Relaxed surfaces of CuBS2 (Pmc21)

Miller indices refer to the conventional cell with roughly a = 3.3 Å, b = 6.2 Å, c = 5.6 Å. A slab's termination, or an adsorbate's site, needn't be the most stable one. Unless it was free, the lattice is the bulk crystal's, which may come from another functional.

A (110) slab (8 B, 8 Cu and 16 S atoms), relaxed in r2SCAN:
32
Lattice="5.6407 0 0 0 6.9968 0 0 0 23.8349" pbc="T T F"
S 0.466 3.182 7.066
S 0.94 0.056 7.153
Cu 2.562 3.463 7.613
B 2.674 0.052 7.728
S 3.718 1.548 7.659
B 0.077 1.603 7.978
Cu 0.012 5.149 8.075
S 3.423 5.409 8.262
Cu 2.79 1.886 9.806
S 0.544 1.688 9.923
S 0.888 5.554 10.148
B 2.845 5.508 10.161
B 0.034 0.078 10.91
S 3.7 0.071 10.859
Cu 5.599 3.627 10.92
S 3.377 3.811 11.006
S 0.557 0.207 12.829
Cu 2.778 0.392 12.915
B 2.854 3.94 12.925
S 0.879 3.947 12.975
B 0.024 5.507 13.674
S 3.708 5.461 13.687
S 3.364 2.33 13.912
Cu 5.611 2.132 14.029
S 0.603 5.606 15.572
Cu 2.832 5.866 15.76
B 2.898 2.415 15.857
B 5.495 3.966 16.106
Cu 5.383 0.556 16.222
S 0.897 2.47 16.176
S 3.76 3.963 16.681
S 3.287 0.837 16.769

A (120) slab (10 B, 10 Cu and 20 S atoms), relaxed in r2SCAN:
40
Lattice="5.6407 0 0 0 8.9562 0 0 0 24.3508" pbc="T T F"
S 0.971 0.723 6.972
S 3.307 7.64 7.515
B 2.694 0.447 7.577
Cu 5.464 7.91 7.609
S 3.736 1.897 7.944
S 0.48 3.654 7.914
B 0.086 1.874 8.283
Cu 2.583 3.707 8.492
S 0.876 7.21 9.419
B 2.837 7.185 9.384
Cu 5.634 5.094 9.55
S 3.42 5.339 9.719
Cu 2.793 1.524 10.081
S 0.551 1.313 10.161
B 0.027 8.427 10.628
S 3.695 8.447 10.552
B 2.874 4.864 11.549
S 0.918 4.885 11.607
Cu 5.605 2.818 11.741
S 3.382 2.963 11.85
S 0.562 7.969 12.501
Cu 2.785 8.114 12.61
S 3.738 6.047 12.743
B 0.054 6.068 12.802
B 2.847 2.504 13.722
S 0.874 2.485 13.799
S 3.371 0.663 14.19
Cu 5.614 0.452 14.27
S 0.599 5.593 14.631
Cu 2.813 5.838 14.801
S 3.696 3.722 14.932
B 0.017 3.747 14.967
Cu 5.403 7.225 15.858
B 2.907 0.102 16.067
S 0.916 0.079 16.407
S 3.3 7.278 16.437
Cu 2.644 3.022 16.742
B 5.514 1.529 16.774
S 0.487 3.292 16.836
S 3.791 1.253 17.379
